Relaxed crystal structures

MnGeO4 (Cmmm), relaxed in r2SCAN+U:
{"group": "Cmmm", "cell": {"a": 6.217, "b": 6.245, "c": 2.875}, "sites": [["Mn", "2a", 0, 0, 0], ["Ge", "2c", 0.5, 0, 0.5], ["O", "4g", 0.3064, 0, 0], ["O", "4j", 0, 0.1948, 0.5]]}

MnSiO4 (Cmmm), relaxed in r2SCAN+U:
{"group": "Cmmm", "cell": {"a": 6.089, "b": 6.089, "c": 2.755}, "sites": [["Mn", "2a", 0, 0, 0], ["Si", "2c", 0.5, 0, 0.5], ["O", "4g", 0.3141, 0, 0], ["O", "4j", 0, 0.2055, 0.5]]}

MnAsO4 (Cmmm), relaxed in r2SCAN+U:
{"group": "Cmmm", "cell": {"a": 6.951, "b": 6.214, "c": 2.809}, "sites": [["Mn", "2a", 0, 0, 0], ["As", "2c", 0.5, 0, 0.5], ["O", "4g", 0.327, 0, 0], ["O", "4j", 0, 0.204, 0.5]]}
